Relaxed crystal structures

Sr2PdCu (P63/mmc), relaxed in r2SCAN+rVV10:
{"group": "P6_3/mmc", "cell": {"a": 4.354, "c": 15.439}, "sites": [["Sr", "4f", "1/3", "2/3", 0.1236], ["Pd", "2b", 0, 0, 0.25], ["Cu", "2d", "1/3", "2/3", 0.75]]}

KBa2Pd (P-3m1), relaxed in r2SCAN+rVV10:
{"group": "P-3m1", "cell": {"a": 4.592, "c": 11.381}, "sites": [["K", "1a", 0, 0, 0], ["Ba", "2d", "1/3", "2/3", 0.3508], ["Pd", "1b", 0, 0, 0.5]]}
